Relaxed structures from a DFT study of Y on Au's site at the intrinsic stacking fault on (111) in Au (Fm-3m)

They can include metastable forms, forms that only their symmetry keeps from distorting, and reference structures, such as a clean host or a free molecule. Many lattices were held, and may come from another functional. Learned potentials proposed many of the starting structures, and made any amorphous part.

A periodic cell with the fault and a point defect at one site (131 Au and 1 Y atoms), relaxed in r2SCAN:
132
Lattice="8.7537 -5.054 0 0 10.108 0 0 0 26.2549" pbc="T T T"
Au 4.373 -0.84 2.345
Au 1.459 4.208 2.345
Au 7.298 4.214 2.345
Au 5.836 -3.37 2.352
Au 8.753 -3.369 2.353
Au 7.295 -0.842 2.352
Au 2.919 1.685 2.353
Au 5.836 1.684 2.352
Au 4.376 4.212 2.352
Au -0.001 6.739 2.352
Au 2.919 6.739 2.352
Au 1.459 9.264 2.353
Au 7.292 -4.209 4.727
Au 5.822 -1.676 4.718
Au 8.75 -1.683 4.727
Au 1.459 0.842 4.725
Au 4.38 0.845 4.727
Au 7.295 0.842 4.734
Au 2.922 3.371 4.727
Au 5.85 3.378 4.718
Au 1.459 5.88 4.718
Au 4.377 5.896 4.734
Au 0.001 8.419 4.727
Au 2.917 8.419 4.727
Au 7.27 -2.513 7.082
Au 0.001 0 7.096
Au 2.917 0 7.096
Au 5.826 0.008 7.116
Au 8.752 -0.012 7.116
Au 1.459 2.526 7.096
Au 4.401 2.541 7.082
Au 7.306 2.531 7.116
Au 2.92 5.042 7.116
Au 5.845 5.062 7.116
Au 1.459 7.553 7.082
Au 4.365 7.585 7.116
Au 8.734 -3.358 9.468
Au 5.818 -3.349 9.491
Au 4.35 -0.827 9.51
Au 7.268 -0.837 9.491
Au 2.937 1.696 9.468
Au 5.854 1.705 9.491
Au 1.459 4.181 9.51
Au 4.404 4.217 9.491
Au 7.321 4.227 9.51
Au 0.009 6.712 9.491
Au 2.909 6.712 9.491
Au 1.459 9.243 9.468
Au 5.819 -1.675 11.903
Au 8.719 -1.662 11.904
Y 1.459 0.842 11.919
Au 7.295 0.842 11.902
Au 4.414 0.861 11.904
Au 8.751 3.328 11.904
Au 2.953 3.392 11.904
Au 5.853 3.379 11.903
Au 1.459 5.877 11.903
Au 4.377 5.896 11.902
Au 7.258 5.915 11.904
Au 2.92 8.382 11.904
Au 5.816 -3.352 14.325
Au 4.351 -0.827 14.315
Au 7.27 -0.834 14.325
Au 5.855 1.702 14.325
Au 1.459 4.182 14.315
Au 4.401 4.22 14.325
Au 7.321 4.227 14.315
Au 0.005 6.713 14.325
Au 2.913 6.713 14.325
Au 8.728 -3.354 14.356
Au 2.944 1.699 14.356
Au 1.459 9.236 14.356
Au 5.835 -1.684 16.71
Au 8.751 -1.672 16.736
Au 1.459 0.842 16.726
Au 4.389 0.838 16.736
Au 7.295 0.842 16.718
Au 2.92 3.382 16.736
Au 5.837 3.37 16.71
Au 8.744 3.361 16.736
Au 1.459 5.895 16.71
Au 4.377 5.896 16.718
Au 7.283 5.892 16.736
Au 2.927 8.415 16.736
Au 4.386 -2.53 19.104
Au 7.294 -2.527 19.099
Au 0 0 19.1
Au 2.918 0 19.1
Au 5.843 -0.006 19.104
Au 1.459 2.527 19.1
Au 4.377 2.527 19.099
Au 7.286 2.524 19.104
Au 5.829 5.048 19.104
Au 0.002 5.063 19.104
Au 2.916 5.063 19.104
Au 1.459 7.581 19.099
Au 5.839 -3.372 21.48
Au 1.459 -0.843 21.476
Au 4.377 -0.842 21.474
Au 7.298 -0.844 21.48
Au -0.001 1.685 21.476
Au 2.919 1.685 21.476
Au 5.833 1.682 21.48
Au 1.459 4.211 21.474
Au 4.373 4.21 21.48
Au 7.295 4.212 21.474
Au -0.001 6.742 21.48
Au 2.919 6.742 21.48
Au 1.459 0.842 23.846
Au 2.919 -1.684 23.855
Au 5.835 -1.684 23.853
Au 4.377 0.841 23.855
Au 7.295 0.842 23.853
Au 0.002 3.37 23.855
Au 2.916 3.37 23.855
Au 5.836 3.37 23.853
Au 8.752 3.37 23.855
Au 1.459 5.896 23.853
Au 4.377 5.896 23.853
Au 7.295 5.895 23.855
Au 4.377 -2.528 26.23
Au 7.295 -2.527 26.227
Au 0.003 0.002 26.229
Au 2.915 0.002 26.229
Au 5.836 0 26.23
Au 1.459 2.523 26.229
Au 4.377 2.527 26.227
Au 7.295 2.526 26.23
Au 0 5.054 26.23
Au 2.918 5.054 26.23
Au 5.835 5.054 26.23
Au 1.459 7.581 26.227

A periodic cell with the fault and a point defect at one site (131 Au and 1 Y atoms), relaxed in r2SCAN:
132
Lattice="8.7537 -5.054 0 0 10.108 0 0 0 26.2549" pbc="T T T"
Au 5.836 -3.369 2.347
Au 8.751 -3.367 2.345
Au 4.377 -0.846 2.345
Au 7.282 -0.835 2.332
Au 2.918 1.685 2.344
Au 5.839 1.687 2.345
Au 1.456 4.213 2.345
Au 4.38 4.213 2.345
Au 7.308 4.219 2.332
Au 0 6.739 2.347
Au 2.918 6.723 2.332
Au 1.459 9.262 2.345
Au 7.302 -4.204 4.73
Au 5.826 -1.682 4.73
Au 8.73 -1.671 4.699
Au 1.46 0.843 4.717
Au 4.375 0.843 4.717
Au 7.288 0.849 4.73
Au 2.918 3.368 4.717
Au 5.86 3.383 4.699
Au 1.456 5.887 4.73
Au 4.379 5.887 4.73
Au 0.01 8.426 4.73
Au 2.918 8.395 4.699
Au 7.28 -2.511 7.109
Au 0.018 0.01 7.118
Au 2.918 -0.024 7.088
Au 5.818 0.01 7.118
Au 8.733 0.005 7.109
Au 1.438 2.539 7.088
Au 4.398 2.539 7.088
Au 7.309 2.543 7.109
Au 2.918 5.034 7.118
Au 5.857 5.059 7.109
Au 1.465 7.56 7.109
Au 4.37 7.56 7.109
Au 5.836 -3.369 9.508
Au 8.721 -3.368 9.512
Au 4.392 -0.871 9.512
Au 7.295 -0.842 9.51
Y 2.918 1.685 9.526
Au 5.868 1.686 9.512
Au 1.442 4.239 9.512
Au 4.394 4.239 9.512
Au 7.295 4.212 9.51
Au 0 6.739 9.508
Au 2.918 6.739 9.51
Au 1.444 9.237 9.512
Au 2.918 -1.665 11.921
Au 5.855 -1.693 11.917
Au 1.43 0.826 11.949
Au 4.406 0.826 11.949
Au 7.311 0.83 11.917
Au 0.017 3.359 11.921
Au 2.918 3.403 11.949
Au 5.819 3.359 11.921
Au 8.735 3.361 11.917
Au 1.461 5.917 11.917
Au 4.375 5.917 11.917
Au 7.278 5.884 11.917
Au 5.836 -3.369 14.325
Au 8.743 -3.362 14.345
Au 4.375 -0.855 14.345
Au 7.288 -0.838 14.318
Au 2.918 1.685 14.327
Au 5.846 1.692 14.345
Au 1.447 4.217 14.345
Au 4.389 4.217 14.345
Au 7.302 4.216 14.318
Au 0 6.739 14.325
Au 2.918 6.731 14.318
Au 1.46 9.253 14.345
Au 5.84 -1.687 16.72
Au 8.748 -1.682 16.722
Au 1.46 0.843 16.716
Au 4.376 0.843 16.716
Au 7.299 0.84 16.72
Au 2.918 3.368 16.716
Au 5.841 3.372 16.722
Au 8.749 3.367 16.72
Au 1.459 5.901 16.72
Au 4.377 5.901 16.72
Au 7.29 5.894 16.72
Au 2.918 8.417 16.722
Au 4.378 -2.525 19.098
Au 7.296 -2.529 19.098
Au 0 0 19.09
Au 2.918 0 19.092
Au 5.836 0 19.09
Au 1.459 2.527 19.092
Au 4.377 2.527 19.092
Au 7.293 2.525 19.098
Au 0.002 5.054 19.098
Au 2.918 5.054 19.09
Au 5.834 5.054 19.098
Au 1.458 7.583 19.098
Au 5.836 -3.369 21.471
Au 1.458 -0.841 21.471
Au 4.378 -0.841 21.471
Au 7.294 -0.842 21.471
Au 0.001 1.683 21.471
Au 2.918 1.685 21.464
Au 5.835 1.683 21.471
Au 1.461 4.212 21.471
Au 4.375 4.212 21.471
Au 7.295 4.212 21.471
Au 0 6.739 21.471
Au 2.918 6.738 21.471
Au 7.294 -4.211 23.847
Au 2.918 -1.683 23.843
Au 5.836 -1.686 23.847
Au 1.462 0.844 23.845
Au 4.374 0.844 23.845
Au 7.296 0.843 23.847
Au 0.001 3.369 23.843
Au 2.918 3.366 23.845
Au 5.835 3.369 23.843
Au 1.458 5.897 23.847
Au 4.378 5.897 23.847
Au 0 8.422 23.847
Au 4.377 -2.526 26.223
Au 7.296 -2.528 26.223
Au 0.005 0.003 26.216
Au 2.918 -0.001 26.226
Au 5.831 0.003 26.216
Au 1.458 2.527 26.226
Au 4.378 2.527 26.226
Au 7.294 2.526 26.223
Au 2.918 5.048 26.216
Au 0.001 5.054 26.223
Au 5.835 5.054 26.223
Au 1.459 7.582 26.223

A periodic cell with the fault and a point defect at one site (131 Au and 1 Y atoms), relaxed in r2SCAN:
132
Lattice="8.7537 -5.054 0 0 10.108 0 0 0 26.2549" pbc="T T T"
Au 5.81 -3.355 2.314
Au 7.292 -0.852 2.347
Au 1.458 -0.842 2.331
Au 4.37 -0.835 2.347
Au 0 1.683 2.331
Au 2.943 1.699 2.314
Au 5.846 1.687 2.347
Au 1.462 4.202 2.347
Au 4.384 4.219 2.347
Au 7.296 4.212 2.331
Au 0 6.709 2.314
Au 2.908 6.741 2.347
Au 7.272 -4.198 4.699
Au 2.9 -1.675 4.734
Au 5.814 -1.679 4.726
Au 7.301 0.821 4.726
Au 1.482 0.856 4.699
Au 4.392 0.858 4.726
Au 0 3.349 4.734
Au 2.939 3.375 4.726
Au 5.853 3.379 4.734
Au 1.453 5.875 4.726
Au 4.362 5.912 4.726
Au 0 8.397 4.699
Au 4.377 -2.527 7.128
Au 7.279 -2.499 7.127
Y 0 0 7.129
Au 2.95 0 7.127
Au 5.836 0 7.127
Au 4.377 2.527 7.128
Au 7.279 2.499 7.127
Au 1.475 2.555 7.127
Au 0 5.054 7.128
Au 2.918 5.054 7.127
Au 5.804 5.054 7.127
Au 1.475 7.553 7.127
Au 5.854 -3.38 9.521
Au 4.394 -0.859 9.528
Au 7.301 -0.82 9.528
Au 2.9 1.674 9.521
Au 5.813 1.678 9.528
Au 1.453 4.234 9.528
Au 4.36 4.195 9.528
Au 2.94 6.732 9.528
Au 0 6.76 9.521
Au 1.483 -0.856 9.553
Au 0 1.713 9.553
Au 7.271 4.198 9.553
Au 7.299 -4.214 11.932
Au 2.944 -1.7 11.949
Au 5.848 -1.687 11.918
Au 1.455 0.84 11.932
Au 4.368 0.833 11.918
Au 7.291 0.854 11.918
Au 0 3.399 11.949
Au 2.906 3.367 11.918
Au 5.81 3.354 11.949
Au 1.462 5.908 11.918
Au 4.385 5.887 11.918
Au 0 8.428 11.932
Au 5.833 -3.368 14.324
Au 1.461 -0.844 14.326
Au 4.382 -0.84 14.331
Au 7.29 -0.839 14.331
Au 0 1.687 14.326
Au 2.921 1.686 14.324
Au 5.835 1.679 14.331
Au 1.464 4.215 14.331
Au 4.371 4.214 14.331
Au 7.293 4.21 14.326
Au 0 6.735 14.324
Au 2.918 6.733 14.331
Au 7.294 -4.211 16.71
Au 2.917 -1.684 16.71
Au 5.837 -1.686 16.716
Au 1.46 0.843 16.71
Au 4.375 0.842 16.716
Au 7.295 0.844 16.716
Au 0 3.369 16.71
Au 2.917 3.368 16.716
Au 5.836 3.37 16.71
Au 1.459 5.898 16.716
Au 4.378 5.896 16.716
Au 0 8.422 16.71
Au 4.377 -2.527 19.089
Au 7.297 -2.526 19.089
Au 0 0 19.081
Au 2.917 -0.002 19.089
Au 5.836 0 19.089
Au 1.457 2.528 19.089
Au 4.377 2.527 19.089
Au 7.293 2.528 19.089
Au 0 5.054 19.089
Au 2.918 5.054 19.089
Au 5.836 5.052 19.089
Au 1.46 7.582 19.089
Au 5.836 -3.37 21.461
Au 1.455 -0.84 21.463
Au 4.378 -0.842 21.465
Au 7.294 -0.842 21.465
Au 0 1.681 21.463
Au 2.917 1.684 21.461
Au 5.836 1.684 21.465
Au 1.459 4.212 21.465
Au 4.376 4.212 21.465
Au 7.298 4.214 21.463
Au 0 6.739 21.461
Au 2.918 6.738 21.465
Au 7.294 -4.211 23.842
Au 2.913 -1.682 23.832
Au 5.837 -1.685 23.839
Au 1.46 0.843 23.842
Au 4.376 0.842 23.839
Au 7.295 0.843 23.839
Au 0 3.364 23.832
Au 2.917 3.369 23.839
Au 5.841 3.372 23.832
Au 1.459 5.897 23.839
Au 4.378 5.896 23.839
Au 0 8.422 23.842
Au 4.363 -2.519 26.203
Au 7.291 -2.525 26.216
Au 0 0 26.214
Au 2.921 0.002 26.216
Au 5.836 0 26.218
Au 1.462 2.528 26.216
Au 4.391 2.535 26.203
Au 7.295 2.523 26.216
Au 0 5.038 26.203
Au 2.918 5.054 26.218
Au 5.833 5.056 26.216
Au 1.459 7.577 26.216

A periodic cell with the fault and a point defect at one site (131 Au and 1 Y atoms), relaxed in r2SCAN:
132
Lattice="8.7537 -5.054 0 0 10.108 0 0 0 26.2549" pbc="T T T"
Au 5.836 -3.369 2.361
Au 8.722 -3.369 2.361
Au 4.393 -0.87 2.361
Au 7.295 -0.842 2.361
Y 2.918 1.685 2.361
Au 5.868 1.685 2.361
Au 1.443 4.239 2.361
Au 4.393 4.239 2.361
Au 7.295 4.212 2.361
Au 0 6.739 2.361
Au 2.918 6.739 2.361
Au 1.443 9.238 2.361
Au 2.918 -1.665 4.755
Au 5.857 -1.69 4.762
Au 1.436 0.829 4.789
Au 4.4 0.829 4.789
Au 7.31 0.827 4.762
Au 0.017 3.359 4.755
Au 2.918 3.396 4.789
Au 5.819 3.359 4.755
Au 8.733 3.364 4.762
Au 1.465 5.917 4.762
Au 4.371 5.917 4.762
Au 7.28 5.881 4.762
Au 4.38 -2.517 7.142
Au 7.302 -2.534 7.142
Au 7.288 2.52 7.142
Au 0.01 5.052 7.142
Au 5.826 5.052 7.142
Au 1.456 7.591 7.142
Au 2.918 0.001 7.157
Au 5.861 -0.015 7.174
Au 1.46 2.526 7.157
Au 4.376 2.526 7.157
Au 8.729 5.039 7.174
Au 2.918 5.083 7.174
Au 5.836 -3.369 9.525
Au 8.751 -3.372 9.526
Au 7.309 -0.85 9.539
Au 4.38 -0.844 9.526
Au 2.918 1.685 9.528
Au 5.839 1.682 9.526
Au 1.46 4.215 9.526
Au 4.376 4.215 9.526
Au 7.281 4.204 9.539
Au 0 6.739 9.525
Au 2.918 6.755 9.539
Au 1.456 9.264 9.526
Au 7.295 -4.211 11.914
Au 2.918 -1.679 11.92
Au 5.835 -1.684 11.914
Au 1.458 0.842 11.91
Au 4.378 0.842 11.91
Au 7.294 0.843 11.914
Au 0.005 3.366 11.92
Au 2.918 3.37 11.91
Au 5.831 3.366 11.92
Au 1.459 5.896 11.914
Au 4.377 5.896 11.914
Au 0.001 8.423 11.914
Au 5.836 -3.369 14.312
Au 1.456 -0.841 14.314
Au 4.38 -0.841 14.314
Au 7.297 -0.843 14.312
Au 0 1.682 14.314
Au 2.918 1.685 14.305
Au 5.836 1.682 14.314
Au 1.461 4.214 14.314
Au 4.374 4.214 14.314
Au 7.293 4.211 14.312
Au 0 6.739 14.312
Au 2.918 6.741 14.312
Au 7.294 -4.212 16.699
Au 2.918 -1.683 16.696
Au 5.837 -1.685 16.699
Au 1.462 0.844 16.698
Au 4.373 0.844 16.698
Au 7.296 0.842 16.699
Au 0.001 3.369 16.696
Au 2.918 3.365 16.698
Au 5.835 3.369 16.696
Au 1.459 5.897 16.699
Au 4.377 5.897 16.699
Au -0.001 8.423 16.699
Au 4.377 -2.526 19.074
Au 7.296 -2.528 19.074
Au 0.004 0.003 19.067
Au 2.918 -0.001 19.078
Au 5.831 0.003 19.067
Au 1.458 2.527 19.078
Au 4.378 2.527 19.078
Au 7.294 2.526 19.074
Au 2.918 5.049 19.067
Au 0.001 5.054 19.074
Au 5.835 5.054 19.074
Au 1.459 7.582 19.074
Au 7.281 -0.834 21.438
Au 2.918 1.685 21.449
Au 7.308 4.22 21.438
Au 2.918 6.723 21.438
Au 5.836 -3.369 21.452
Au 8.751 -3.367 21.451
Au 4.377 -0.846 21.451
Au 5.839 1.687 21.451
Au 1.456 4.213 21.451
Au 4.38 4.213 21.451
Au 0 6.739 21.452
Au 1.459 9.262 21.451
Au 7.302 -4.204 23.836
Au 5.826 -1.682 23.836
Au 8.728 -1.67 23.803
Au 1.46 0.843 23.82
Au 4.376 0.843 23.82
Au 7.288 0.85 23.836
Au 2.918 3.368 23.82
Au 5.861 3.384 23.803
Au 1.456 5.886 23.836
Au 4.38 5.886 23.836
Au 0.01 8.426 23.836
Au 2.918 8.394 23.803
Au 7.28 -2.511 26.215
Au 0.017 0.01 26.223
Au 2.918 -0.026 26.188
Au 5.819 0.01 26.223
Au 8.733 0.005 26.215
Au 1.436 2.54 26.188
Au 4.4 2.54 26.188
Au 7.31 2.543 26.215
Au 2.918 5.034 26.223
Au 5.857 5.059 26.215
Au 1.465 7.56 26.215
Au 4.371 7.56 26.215

A periodic cell with the fault and a point defect at one site (131 Au and 1 Y atoms), relaxed in r2SCAN:
132
Lattice="8.7537 -5.054 0 0 10.108 0 0 0 26.2549" pbc="T T T"
Au 5.853 -3.379 2.372
Au 1.482 -0.855 2.407
Au 4.392 -0.858 2.379
Au 7.301 -0.822 2.379
Au 0 1.711 2.407
Au 2.901 1.675 2.372
Au 5.815 1.679 2.379
Au 1.453 4.232 2.379
Au 4.362 4.196 2.379
Au 7.272 4.198 2.407
Au 2.939 6.733 2.379
Au 0 6.758 2.372
Au 7.296 -4.212 4.774
Au 2.943 -1.699 4.791
Au 5.846 -1.687 4.759
Au 1.458 0.842 4.774
Au 4.37 0.835 4.759
Au 7.292 0.852 4.759
Au 0 3.398 4.791
Au 2.908 3.367 4.759
Au 5.811 3.355 4.791
Au 1.462 5.906 4.759
Au 4.384 5.889 4.759
Au 0 8.425 4.774
Au 7.295 -2.524 7.144
Au 0 0 7.146
Au 2.921 -0.002 7.144
Au 5.836 0 7.142
Au 1.459 2.53 7.144
Au 7.292 2.526 7.144
Au 2.918 5.054 7.142
Au 5.833 5.052 7.144
Au 1.462 7.58 7.144
Au 4.39 -2.535 7.156
Au 4.363 2.519 7.156
Au 0 5.07 7.156
Au 5.84 -3.372 9.527
Au 1.46 -0.843 9.517
Au 4.376 -0.842 9.52
Au 7.295 -0.843 9.52
Au 0 1.685 9.517
Au 2.914 1.682 9.527
Au 5.837 1.685 9.52
Au 1.459 4.211 9.52
Au 4.378 4.212 9.52
Au 7.294 4.211 9.517
Au 0 6.744 9.527
Au 2.917 6.739 9.52
Au 7.297 -4.213 11.907
Au 2.918 -1.685 11.908
Au 5.836 -1.684 11.906
Au 1.457 0.841 11.907
Au 4.378 0.842 11.906
Au 7.294 0.842 11.906
Au 0 3.369 11.908
Au 2.918 3.37 11.906
Au 5.836 3.369 11.908
Au 1.46 5.896 11.906
Au 4.376 5.896 11.906
Au 0 8.426 11.907
Au 5.836 -3.369 14.303
Au 1.457 -0.841 14.305
Au 4.378 -0.842 14.306
Au 7.294 -0.842 14.306
Au 0 1.682 14.305
Au 2.918 1.685 14.303
Au 5.836 1.684 14.306
Au 1.46 4.212 14.306
Au 4.376 4.212 14.306
Au 7.297 4.213 14.305
Au 0 6.739 14.303
Au 2.918 6.738 14.306
Au 7.294 -4.211 16.694
Au 2.914 -1.682 16.684
Au 5.837 -1.685 16.691
Au 1.46 0.843 16.694
Au 4.376 0.842 16.691
Au 7.295 0.843 16.691
Au 0 3.364 16.684
Au 2.917 3.369 16.691
Au 5.84 3.372 16.684
Au 1.459 5.897 16.691
Au 4.378 5.896 16.691
Au 0 8.423 16.694
Au 4.363 -2.519 19.055
Au 7.292 -2.526 19.068
Au 0 0 19.066
Au 2.921 0.002 19.068
Au 5.836 0 19.069
Au 1.462 2.528 19.068
Au 4.39 2.535 19.055
Au 7.295 2.524 19.068
Au 0 5.038 19.055
Au 2.918 5.054 19.069
Au 5.833 5.056 19.068
Au 1.459 7.578 19.068
Au 5.811 -3.355 21.42
Au 1.458 -0.842 21.437
Au 0 1.683 21.437
Au 2.943 1.699 21.42
Au 7.296 4.212 21.437
Au 0 6.71 21.42
Au 7.292 -0.852 21.452
Au 4.37 -0.835 21.452
Au 5.846 1.687 21.452
Au 1.462 4.202 21.452
Au 4.384 4.219 21.452
Au 2.908 6.741 21.452
Au 7.272 -4.198 23.805
Au 2.901 -1.675 23.839
Au 5.815 -1.679 23.832
Au 7.301 0.822 23.832
Au 1.482 0.855 23.805
Au 4.392 0.858 23.832
Au 0 3.35 23.839
Au 2.939 3.375 23.832
Au 5.853 3.379 23.839
Au 1.453 5.876 23.832
Au 4.362 5.912 23.832
Au 0 8.397 23.805
Au 4.377 -2.527 26.233
Au 7.279 -2.499 26.233
Y 0 0 26.233
Au 2.95 0 26.233
Au 5.836 0 26.233
Au 4.377 2.527 26.233
Au 7.279 2.499 26.233
Au 1.475 2.555 26.233
Au 0 5.054 26.233
Au 2.918 5.054 26.233
Au 5.804 5.054 26.233
Au 1.475 7.553 26.233
